Relaxed structures: I4/mmm Rb2HgO2(001) on Pm-3m CsPbBr3(100)

2 cells of Rb2HgO2(001) on 1 of CsPbBr3(100), with [110] along [010]; the film is strained by +1.7% and +1.7% in the plane and −0.7% along its normal. The learned potential PET-MAD placed the film on the substrate, for up to three pairs of terminations. DFT then relaxed up to 6 Å on each side of the interface, with the rest of the substrate held and the rest of the film rigid, and the same atoms of each slab alone.

The interface (12 Br, 4 Cs, 6 Hg, 12 O, 4 Pb and 12 Rb atoms), relaxed in r2SCAN+rVV10:
50
Lattice="5.8804 0 0 0 5.8804 0 0 0 56" pbc="T T F"
Br 2.912 2.928 6.943
Cs 5.874 5.877 7.594
Pb 2.93 2.939 9.839
Br 5.871 2.929 10.037
Br 2.921 5.877 10.033
Cs 0 0 12.913
Br 2.94 2.94 12.913
Br 2.94 0 15.853
Br 0 2.94 15.853
Pb 2.94 2.94 15.853
Cs 0 0 18.793
Br 2.94 2.94 18.793
Br 2.94 0 21.733
Br 0 2.94 21.733
Pb 2.94 2.94 21.733
Cs 5.878 0.019 24.489
Br 2.922 2.931 24.691
Br 2.925 0.008 27.01
Br 5.861 2.953 27.014
Pb 2.898 3.023 27.66
Rb 2.862 0.194 30.242
Rb 5.81 3.189 30.24
O 2.872 3.14 30.269
O 5.81 0.25 30.705
Hg 2.861 3.129 32.273
Hg 5.796 0.217 32.645
O 2.849 3.123 34.242
O 5.785 0.185 34.612
Rb 2.848 0.192 34.843
Rb 5.788 3.132 34.843
Rb 5.788 0.192 37.205
Rb 2.847 3.132 37.205
O 2.848 0.19 37.582
O 5.788 3.13 37.582
Hg 2.847 0.19 39.566
Hg 5.787 3.13 39.566
O 2.847 0.189 41.55
O 5.788 3.129 41.55
Rb 5.788 0.192 41.925
Rb 2.848 3.132 41.925
Rb 2.847 0.192 44.288
Rb 5.788 3.132 44.288
O 5.788 0.19 44.664
O 2.848 3.13 44.664
Hg 5.79 0.195 46.632
Hg 2.85 3.135 46.632
O 5.795 0.199 48.602
O 2.855 3.139 48.602
Rb 2.852 0.198 49.054
Rb 5.792 3.138 49.054

The strained slab of I4/mmm Rb2HgO2(001) alone (6 Hg, 12 O and 12 Rb atoms), relaxed in r2SCAN+rVV10:
30
Lattice="5.8804 0 0 0 5.8804 0 0 0 32" pbc="T T F"
Rb 2.849 0.209 6.579
Rb 5.79 3.151 6.579
O 5.793 0.215 6.965
O 2.852 3.156 6.966
Hg 5.785 0.202 8.931
Hg 2.844 3.142 8.933
O 5.777 0.189 10.898
O 2.837 3.129 10.899
Rb 2.839 0.192 11.282
Rb 5.779 3.132 11.282
Rb 5.779 0.192 13.645
Rb 2.839 3.132 13.645
O 2.84 0.19 14.021
O 5.78 3.13 14.021
Hg 2.838 0.19 16.005
Hg 5.778 3.13 16.005
O 2.839 0.189 17.989
O 5.779 3.13 17.989
Rb 5.779 0.192 18.364
Rb 2.839 3.132 18.364
Rb 2.839 0.192 20.727
Rb 5.779 3.132 20.727
O 5.78 0.19 21.103
O 2.84 3.13 21.103
Hg 5.781 0.195 23.071
Hg 2.841 3.135 23.071
O 5.787 0.199 25.042
O 2.846 3.139 25.042
Rb 2.843 0.198 25.493
Rb 5.783 3.138 25.493

The interface (12 Br, 4 Cs, 6 Hg, 12 O, 4 Pb and 12 Rb atoms), relaxed in r2SCAN+rVV10:
50
Lattice="5.8804 0 0 0 5.8804 0 0 0 56" pbc="T T F"
Pb 2.93 2.936 7.008
Br 5.873 2.933 7.374
Br 2.932 5.874 7.374
Br 2.932 2.935 9.837
Cs 5.879 5.877 9.856
Br 2.94 0 12.834
Br 0 2.94 12.834
Pb 2.94 2.94 12.834
Cs 0 0 15.774
Br 2.94 2.94 15.774
Br 2.94 0 18.714
Br 0 2.94 18.714
Pb 2.94 2.94 18.714
Cs 0 0 21.654
Br 2.94 2.94 21.654
Pb 2.924 2.927 24.678
Br 5.864 2.918 24.655
Br 2.918 5.867 24.654
Cs 5.851 5.849 27.137
Br 2.919 2.928 27.579
Rb 5.827 2.893 30.009
Rb 2.892 5.827 30.01
O 5.832 5.834 30.191
O 2.886 2.891 30.627
Hg 5.828 5.824 32.185
Hg 2.884 2.878 32.572
O 5.823 5.811 34.154
O 2.882 2.867 34.535
Rb 5.823 2.872 34.756
Rb 2.883 5.812 34.756
Rb 2.882 2.872 37.119
Rb 5.823 5.812 37.119
O 5.824 2.87 37.495
O 2.883 5.81 37.495
Hg 5.822 2.87 39.479
Hg 2.882 5.81 39.479
O 5.823 2.869 41.463
O 2.882 5.809 41.463
Rb 2.883 2.872 41.838
Rb 5.823 5.812 41.838
Rb 5.823 2.872 44.201
Rb 2.882 5.812 44.201
O 2.883 2.87 44.577
O 5.824 5.81 44.577
Hg 2.885 2.875 46.545
Hg 5.825 5.815 46.545
O 2.89 2.879 48.516
O 5.83 5.819 48.516
Rb 5.827 2.878 48.967
Rb 2.887 5.818 48.967
